Relaxed crystal structures

YBiCl6 (R-3), relaxed in r2SCAN+rVV10:
{"group": "R-3", "cell": {"a": 6.503, "c": 18.288}, "sites": [["Bi", "3a", 0, 0, 0], ["Y", "3b", 0, 0, 0.5], ["Cl", "18f", 0.3191, 0.9932, 0.2489]]}

Bi2Mg3Cl12 (P312), relaxed in r2SCAN+rVV10:
{"group": "P312", "cell": {"a": 6.382, "c": 11.951}, "sites": [["Mg", "1c", "1/3", "2/3", 0], ["Mg", "1e", "2/3", "1/3", 0], ["Mg", "1d", "1/3", "2/3", 0.5], ["Bi", "2g", 0, 0, 0.2681], ["Cl", "6l", 0.359, 0.0003, 0.1177], ["Cl", "6l", 0.3459, 0.3479, 0.3812]]}

Ca3Bi2Cl12 (P312), relaxed in r2SCAN+rVV10:
{"group": "P312", "cell": {"a": 6.773, "c": 12.215}, "sites": [["Ca", "1c", "1/3", "2/3", 0], ["Ca", "1e", "2/3", "1/3", 0], ["Ca", "1d", "1/3", "2/3", 0.5], ["Bi", "2g", 0, 0, 0.2678], ["Cl", "6l", 0.344, -0.0001, 0.126], ["Cl", "6l", 0.332, 0.3251, 0.3768]]}

LaBiCl6 (P-6), relaxed in r2SCAN+rVV10:
{"group": "P-6", "cell": {"a": 7.455, "c": 4.258}, "sites": [["La", "1c", "1/3", "2/3", 0], ["Bi", "1f", "2/3", "1/3", 0.5], ["Cl", "3j", 0.3898, 0.2993, 0], ["Cl", "3k", 0.6175, 0.7012, 0.5]]}

YBiCl6 (Fdd2), relaxed in r2SCAN+rVV10:
{"group": "Fdd2", "cell": {"a": 7.446, "b": 11.099, "c": 24.207}, "sites": [["Bi", "8a", 0, 0, 0.5835], ["Y", "8a", 0, 0, 0.4201], ["Cl", "16b", 0.2436, 0.0004, 0.4994], ["Cl", "16b", 0.004, 0.2377, 0.4137], ["Cl", "16b", -0.0002, 0.2439, 0.5924]]}

BiCl3 (Fddd), relaxed in r2SCAN+rVV10:
{"group": "Fddd", "origin": 1, "cell": {"a": 7.498, "b": 11.092, "c": 24.327}, "sites": [["Bi", "16g", 0, 0, 0.5816], ["Cl", "16e", 0.7499, 0, 0], ["Cl", "32h", -0.0038, 0.2452, 0.5883]]}
